Relaxed structures: ZrN on ZnSe(001)

The contact is strained to fit the semiconductor's face, in one or more orientations, and the learned potential PET-MAD chose the terminations. DFT then relaxed each cell, with the semiconductor's middle held.

A periodic cell with two interfaces (N25Se31Zn24Zr30), relaxed in r2SCAN:
110
Lattice="4.0073 4.0073 0 -8.0145 4.0073 0 -2.8729 -0.6161 40.3159" pbc="T T T"
Se -4.007 2.004 0
Se 0 2.004 0
Se -4.007 6.011 0
Zn -2.004 2.004 1.417
Zn -6.011 6.011 1.417
Zn -2.004 6.011 1.417
Se -6.011 4.007 2.834
Se -2.004 4.007 2.834
Se 2.004 4.007 2.834
Zn -8.014 4.007 4.25
Zn -4.007 4.007 4.25
Zn 0 4.007 4.25
Se -3.979 2.002 5.674
Se 0.014 2.003 5.666
Se -4.022 6.012 5.674
Zn -1.964 2.002 7.106
Zn -6.026 5.998 7.12
Zn -1.997 6.02 7.06
Se -6.035 3.974 8.538
Se -1.969 4.038 8.499
Se 2.046 4.002 8.546
Zn -3.993 4.022 9.902
Zn 0.042 4.304 10.011
Zn -8.017 3.735 10.153
Se -4.256 2.339 11.684
Se -3.498 5.66 11.709
Se -1.076 3.181 11.903
Se 2.092 4.026 11.94
Se -6.707 4.888 11.909
Zr -2.466 1.879 13.722
Zr -8.068 3.484 13.75
Zr -4.852 4.277 13.687
Zr -1.645 5.083 13.673
Zr 0.74 2.68 13.772
N -0.595 1.312 14.994
N -6.185 2.951 14.961
N -2.989 3.758 14.963
N 0.204 4.551 14.982
N -5.383 6.11 14.975
Zr -4.34 2.398 16.201
Zr -1.136 3.193 16.209
Zr 2.081 3.991 16.233
Zr -6.725 4.796 16.221
Zr -3.515 5.598 16.195
N -2.464 1.86 17.549
N -4.852 4.262 17.544
N -1.652 5.068 17.543
N 0.743 2.654 17.555
N -8.065 3.453 17.555
Zr -0.582 1.317 18.88
Zr -6.195 2.922 18.879
Zr -2.984 3.724 18.871
Zr 0.22 4.516 18.876
Zr -5.392 6.119 18.884
N -1.924 -0.027 20.141
N -4.331 2.373 20.142
N -1.131 3.175 20.142
N -6.739 4.777 20.144
N -3.532 5.578 20.144
Zr -2.472 1.831 21.41
Zr 0.735 2.633 21.401
Zr -8.082 3.436 21.407
Zr -4.878 4.236 21.413
Zr -1.675 5.036 21.41
N -0.596 1.288 22.735
N -6.21 2.893 22.745
N -3.003 3.697 22.734
N 0.202 4.503 22.729
N -5.411 6.094 22.741
Zr -1.925 -0.061 24.073
Zr -4.335 2.359 24.07
Zr -1.124 3.157 24.055
Zr -6.746 4.755 24.084
Zr -3.543 5.567 24.081
N -2.439 1.81 25.297
N 0.747 2.612 25.306
N -8.091 3.404 25.323
N -4.89 4.227 25.313
N -1.69 5.034 25.299
Zr 0.193 4.486 26.522
Zr -0.606 1.284 26.552
Zr -6.214 2.877 26.592
Zr -3.013 3.676 26.552
Zr -5.408 6.082 26.595
Se -2.016 -0.074 28.394
Se -4.342 2.302 28.385
Se -1.176 3.158 28.363
Se -3.503 5.509 28.455
Se -6.747 4.721 28.636
Zn -0.727 1.299 30.063
Zn -5.022 5.35 30.352
Zn -4.916 1.331 30.5
Se -8.889 3.383 31.741
Se -0.852 3.289 31.78
Se -4.901 3.387 31.853
Zn -6.931 3.376 33.235
Zn -2.853 3.375 33.234
Zn 1.152 3.387 33.21
Se -2.871 1.372 34.642
Se -6.885 5.39 34.641
Se -2.872 5.381 34.646
Zn -4.876 1.387 36.066
Zn -0.869 1.387 36.066
Zn -4.876 5.395 36.066
Se -8.884 3.391 37.482
Se -4.876 3.391 37.482
Se -0.869 3.391 37.482
Zn -6.88 3.391 38.899
Zn -2.873 3.391 38.899
Zn 1.134 3.391 38.899

A periodic cell with two interfaces (N48Se45Zn40Zr48), relaxed in r2SCAN:
181
Lattice="4.0073 8.0145 0 -8.0145 4.0073 0 -1.0018 -4.0115 39.5999" pbc="T T T"
Se -4.007 2.004 0
Se 0 2.004 0
Se -4.007 6.011 0
Se 0 6.011 0
Se -4.007 10.018 0
Zn -2.004 2.004 1.417
Zn -6.011 6.011 1.417
Zn -2.004 6.011 1.417
Zn 2.004 6.011 1.417
Zn -2.004 10.018 1.417
Se -6.011 4.007 2.834
Se -2.004 4.007 2.834
Se 2.004 4.007 2.834
Se -2.004 8.014 2.834
Se 2.004 8.014 2.834
Zn 0 0 4.25
Zn -4.007 4.007 4.25
Zn 0 4.007 4.25
Zn -4.007 8.014 4.25
Zn 0 8.014 4.25
Se -3.999 2.006 5.662
Se -0.004 2.008 5.662
Se -4.004 6.006 5.662
Se -0.009 6.007 5.662
Se -4.008 10.018 5.672
Zn -2.002 2.03 7.088
Zn -6.011 6.01 7.071
Zn -2.005 5.982 7.088
Zn 1.991 6.022 7.082
Zn -1.991 10.004 7.081
Se -1.978 0.027 8.472
Se -5.958 4.007 8.478
Se 1.95 4.005 8.479
Se -2.03 7.985 8.472
Se -2.005 4.006 8.57
Zn 0 8.012 9.823
Zn 0.052 -0.006 9.873
Zn -4.059 8.017 9.874
Zn -4.014 4.04 9.986
Zn 0.004 3.971 9.985
Se -4.005 10.017 11.214
Se -4.136 1.94 11.34
Se 0.133 6.069 11.339
Se 0.077 1.9 11.376
Se -4.085 6.11 11.377
Zr -6.014 6.008 13.495
Zr -0.004 8.01 13.491
Zr -4.011 10.014 13.817
Zr -0.975 1.035 13.921
Zr -4.991 2.945 13.916
Zr 0.977 5.063 13.919
Zr -3.041 6.973 13.924
N -6.971 4.018 13.982
Zr -2.007 4.004 14.025
N 1.985 7.073 14.004
N -5.058 7.996 13.984
N -1.991 8.95 14.004
N -2.975 1.958 14.104
N 0.036 3.055 14.074
N -4.052 4.952 14.074
N -1.041 6.048 14.1
N -2.005 4.008 16.135
N -4.009 10.018 16.108
N -0.985 1.008 16.173
N -5.011 2.985 16.17
N 0.994 5.026 16.172
N -6.015 6.006 16.236
N -3.025 6.999 16.178
Zr -3.002 1.978 16.309
Zr 0.025 3.013 16.294
Zr -7.009 3.992 16.259
Zr -4.04 4.995 16.294
Zr -1.011 6.032 16.294
Zr 2.013 7.025 16.277
Zr -5.021 8.024 16.276
N -0.005 8.008 16.254
Zr -2.019 9.001 16.277
Zr -8.019 2.002 18.513
Zr -2.005 4.005 18.515
Zr 1 5.013 18.549
Zr -3.01 7.009 18.549
Zr -4.013 -0.004 18.623
Zr -0.998 0.998 18.551
Zr -5.018 2.998 18.551
Zr -6.014 6.005 18.616
N -2.014 -1.001 18.709
N -6.008 0.995 18.71
N -3.017 1.986 18.701
N 0.009 2.995 18.72
N -7.013 4.013 18.699
N -4.022 5.012 18.719
N -0.999 6.02 18.72
N -5.016 8.001 18.684
N -4.005 0.011 20.907
N -1.015 1.01 20.869
N -8.023 1.992 20.878
N -5 3.001 20.868
N -2.008 4 20.89
N 1.008 5.006 20.886
N -6.004 6.027 20.892
N -3.014 7.017 20.887
Zr -2.004 -1.009 21.043
Zr -6.012 1.002 21.044
Zr -3.007 2.008 20.971
Zr -0.008 3.009 21.041
Zr -4.005 5.015 21.04
Zr -5.009 8.015 20.977
Zr -7.015 4.009 21.078
Zr -1.002 6.01 21.079
Zr -3.995 -0.011 23.311
Zr -1.029 0.998 23.291
Zr -8.004 1.977 23.308
N -3.005 2.007 23.345
Zr -4.984 3.012 23.291
Zr -2.018 4.02 23.327
Zr 0.988 5.001 23.323
Zr -6.025 6.037 23.292
Zr -2.995 7.02 23.323
N -1.993 -1.021 23.416
N -5.996 1.006 23.421
N -0.022 3.003 23.424
N -4.016 5.027 23.419
N -5.009 8.018 23.351
N -7.016 4.003 23.459
N -1.005 6.008 23.485
N -1.041 0.968 25.495
N -7.963 1.962 25.519
N -4.971 3.043 25.494
N -6.063 6.055 25.515
N -3.944 0.019 25.587
Zr -7.014 4.008 25.568
N -2.069 3.992 25.589
N 1.015 4.965 25.614
N -3.02 7.058 25.613
Zr -1.968 -1.033 25.669
Zr -5.954 1.022 25.675
Zr -0.057 2.986 25.678
Zr -4.046 5.043 25.673
Zr -1.002 6.012 25.777
Zr -3.006 2.005 26.104
Zr -5.009 8.017 26.101
Se -1.103 -2.077 28.218
Se -4.911 6.089 28.218
Se -4.95 1.874 28.255
Se -1.064 2.142 28.256
Se -1.005 6.015 28.381
Zn -7.048 1.997 29.611
Zn 1.034 2.009 29.612
Zn 0.997 5.958 29.72
Zn -3.004 6.061 29.722
Zn -3.008 2.003 29.772
Se -7.013 4.006 31.027
Se -2.978 -0.027 31.124
Se -7.015 0.051 31.118
Se -3.035 4.032 31.125
Se 1.002 3.955 31.118
Zn -4.997 0.01 32.516
Zn -0.976 -0.004 32.51
Zn -5.037 4.007 32.51
Zn -1.015 3.993 32.516
Zn -5.01 8.013 32.527
Se -0.998 -2.003 33.936
Se -5.012 2.009 33.936
Se -0.999 1.993 33.936
Se -5.013 6.005 33.936
Se -1.002 6.009 33.926
Zn -3.005 -2.008 35.35
Zn -7.013 1.999 35.35
Zn -3.005 1.999 35.35
Zn 1.002 1.999 35.35
Zn -3.005 6.007 35.35
Se -7.013 -0.004 36.766
Se -3.005 -0.004 36.766
Se -7.013 4.003 36.766
Se -3.005 4.003 36.766
Se 1.002 4.003 36.766
Zn -5.009 -0.004 38.183
Zn -1.002 -0.004 38.183
Zn -5.009 4.003 38.183
Zn -1.002 4.003 38.183
Zn -5.009 8.01 38.183

A periodic cell with two interfaces (N45Se45Zn39Zr48), relaxed in r2SCAN:
177
Lattice="4.0073 4.0073 0 -12.0218 8.0145 0 5.2791 -0.4052 39.6881" pbc="T T T"
Se 0 2.004 0
Se -8.014 6.011 0
Se -4.007 6.011 0
Se 0 6.011 0
Se -8.014 10.018 0
Zn -2.004 2.004 1.417
Zn 2.004 2.004 1.417
Zn -6.011 6.011 1.417
Zn -2.004 6.011 1.417
Zn -6.011 10.018 1.417
Se -2.004 4.007 2.834
Se 2.004 4.007 2.834
Se -10.018 8.014 2.834
Se -6.011 8.014 2.834
Se -2.004 8.014 2.834
Zn -4.007 4.007 4.25
Zn 0 4.007 4.25
Zn 4.007 4.007 4.25
Zn -8.014 8.014 4.25
Zn -4.007 8.014 4.25
Se 0.016 2.014 5.669
Se -8.054 6 5.658
Se -3.992 6.001 5.663
Se 0.014 6.015 5.671
Se -8.018 10.028 5.666
Zn -6.033 6.135 7.025
Zn 2.024 1.912 7.123
Zn -1.975 2.001 7.069
Zn -1.994 5.987 7.07
Zn -6.047 10.025 7.178
Se -1.953 8.033 8.44
Se 1.968 4.048 8.526
Se -6.217 7.977 8.537
Se -1.938 3.999 8.558
Se -9.868 8.013 8.562
Zn -4.097 7.943 9.512
Zn 4.104 4.27 9.682
Zn -4.001 3.8 9.836
Zn 0.046 4.14 10.044
Se -3.706 5.952 11.243
Se 3.867 2.305 11.299
Se -4.397 9.738 11.257
Se 0.241 2.041 11.452
Se 0.196 6.15 11.61
Zr 2.386 1.282 13.237
Zr -7.241 6.949 13.233
Zr -4.138 7.794 13.222
Zr -6.373 10.045 13.219
Zr 3.282 4.395 13.348
Zr -4.913 4.576 13.269
Zr -1.828 5.478 13.37
N 5.089 3.835 14.438
N 2.064 2.916 14.544
N -5.478 6.432 14.497
N -2.351 7.278 14.471
N -7.75 8.73 14.485
N -4.554 9.622 14.537
N -3.269 4.235 14.564
N -0.29 5.047 14.737
N 2.878 5.886 14.73
Zr 0.732 1.57 15.834
Zr 3.892 2.471 15.816
Zr -1.553 3.66 15.829
Zr 1.482 4.626 15.822
Zr -3.711 6.052 15.835
Zr -0.605 6.901 15.831
Zr -9.101 7.404 15.778
Zr -5.947 8.248 15.813
Zr -2.784 9.09 15.774
N -7.273 6.913 17.13
N 2.53 1.129 17.193
N 0.248 3.316 17.223
N 3.388 4.21 17.198
N -1.973 5.557 17.203
N 1.143 6.422 17.221
N -4.177 7.822 17.185
N -1.044 8.704 17.198
N -6.365 10.012 17.181
Zr -0.181 5.125 18.527
Zr 2.954 6.001 18.523
Zr -7.727 8.687 18.536
Zr -4.589 9.597 18.528
Zr 2.065 2.872 18.556
Zr 5.193 3.761 18.55
Zr -3.309 4.234 18.566
Zr -5.503 6.46 18.555
Zr -2.413 7.353 18.57
N 0.719 1.564 19.848
N 3.861 2.457 19.857
N -1.496 3.78 19.861
N 1.611 4.679 19.851
N -3.729 6.017 19.873
N -0.61 6.896 19.868
N -5.942 8.26 19.875
N -2.843 9.14 19.888
N -5.045 11.356 19.878
Zr 2.536 1.138 21.158
Zr 0.292 3.345 21.206
Zr 3.433 4.246 21.168
Zr -1.944 5.597 21.175
Zr 1.167 6.463 21.202
Zr -7.275 6.91 21.21
Zr -4.167 7.789 21.211
Zr -1.047 8.708 21.176
Zr -6.4 10.033 21.205
N 2.09 2.902 22.515
N 5.19 3.797 22.512
N -3.279 4.256 22.533
N -0.136 5.127 22.492
N 2.959 6.057 22.484
N -5.509 6.505 22.539
N -2.396 7.348 22.534
N -7.673 8.689 22.524
N -4.604 9.582 22.55
Zr 0.661 1.535 23.85
Zr 3.821 2.386 23.941
Zr -1.417 3.822 23.876
Zr 1.682 4.764 23.857
Zr -0.647 6.81 23.881
Zr -2.732 9.124 23.889
Zr -5.064 11.467 23.857
Zr -3.803 5.988 23.958
Zr -5.949 8.24 24.027
N 0.402 3.398 25.037
N 1.218 6.559 24.968
N -6.306 10.112 25.134
N -3.363 10.853 25.062
N 2.412 1.209 25.235
N 3.398 4.214 25.244
N -2.006 5.505 25.213
N -4.107 7.9 25.271
N -0.978 8.566 25.262
Zr 1.878 3.06 26.341
Zr 0.846 8.03 26.342
Zr 5.178 3.858 26.358
Zr -2.382 7.306 26.41
Zr -4.497 9.702 26.362
Se 1.263 5.586 28.068
Se 5.369 1.71 28.248
Se -2.692 9.396 28.334
Se 1.259 1.569 28.499
Se -2.728 5.584 28.528
Zn -0.541 5.565 29.717
Zn 3.076 5.657 29.709
Zn 3.386 1.623 29.801
Zn -4.722 9.601 29.776
Zn -4.762 5.596 29.889
Se -0.726 3.6 31.174
Se 3.269 3.645 31.155
Se 7.336 3.608 31.171
Se -4.768 7.621 31.22
Se -0.711 7.554 31.193
Zn 1.28 3.579 32.597
Zn 5.29 3.629 32.561
Zn -2.725 7.586 32.598
Zn 1.286 7.614 32.613
Zn -6.748 7.616 32.659
Se 5.279 1.632 34.01
Se -2.737 5.6 34.023
Se 1.276 5.595 34.008
Se 5.284 5.599 34.014
Se -2.734 9.596 34.017
Zn 3.276 1.598 35.438
Zn -0.732 5.606 35.438
Zn 3.276 5.606 35.438
Zn -4.739 9.613 35.438
Zn -0.732 9.613 35.438
Se -0.732 3.602 36.855
Se 3.276 3.602 36.855
Se 7.283 3.602 36.855
Se -4.739 7.609 36.855
Se -0.732 7.609 36.855
Zn 1.272 3.602 38.271
Zn 5.279 3.602 38.271
Zn -6.743 7.609 38.271
Zn -2.735 7.609 38.271
Zn 1.272 7.609 38.271
